Relaxed point defects in AgMo6Te6 (C2/m)

Each is one defect in a periodic cell, named by the atoms that it adds and removes. Nearby atoms may have rearranged, and its site needn't be the most stable one. Unless it was free, the lattice is the bulk crystal's, which may come from another functional.

One Te vacancy (Ag4Mo24Te23), relaxed in r2SCAN+rVV10:
51
Lattice="4.5017 -4.5699 -8.1027 -8.8376 -6.8548 0.0593 -26.5129 -2.2849 0.1779" pbc="T T T"
Ag -4.342 -11.404 -8.04
Ag -22.006 -11.429 -7.909
Te -1.605 -6.801 -7.257
Te -19.252 -11.365 -7.094
Te -10.481 -9.093 -7.145
Te -19.288 -6.816 -7.115
Te -4.715 -4.499 -6.057
Te -4.767 -9.082 -6.002
Te -13.557 -6.823 -5.952
Te -22.444 -9.115 -5.866
Mo -1.935 -4.519 -5.512
Mo -19.629 -9.094 -5.371
Mo -10.768 -6.811 -5.442
Mo -28.47 -11.376 -5.335
Te -7.99 -6.793 -5.077
Te -25.685 -11.422 -4.958
Te -16.847 -9.045 -4.99
Te -25.664 -6.821 -4.974
Mo -3.348 -6.804 -4.978
Mo -12.169 -9.091 -4.905
Mo -21.053 -6.807 -4.866
Mo -12.183 -4.529 -4.898
Mo -9.563 -9.097 -4.49
Mo -9.575 -4.511 -4.465
Mo -27.255 -9.096 -4.373
Mo -18.468 -6.807 -4.382
Mo -3.597 -4.529 -3.465
Mo -12.431 -6.809 -3.39
Mo -21.298 -9.096 -3.325
Mo -21.3 -4.518 -3.333
Mo -9.84 -6.812 -2.963
Mo -18.698 -9.085 -2.904
Mo -27.514 -6.819 -2.855
Te -5.189 -6.798 -2.851
Mo -18.698 -4.516 -2.94
Te -22.901 -6.812 -2.755
Te -14.018 -4.539 -2.761
Te -5.179 -2.236 -2.846
Mo -2.397 -2.244 -2.495
Mo -20.091 -6.802 -2.408
Mo -11.238 -4.518 -2.415
Mo -28.92 -9.106 -2.318
Te -8.432 -4.49 -1.927
Te -26.138 -9.14 -1.814
Te -26.091 -4.537 -1.827
Ag -17.281 -6.801 -1.693
Te -11.595 -6.811 -0.702
Te -20.336 -4.556 -0.687
Te -11.591 -2.218 -0.701
Te -29.271 -6.816 -0.597
Ag -8.843 -2.151 0.038
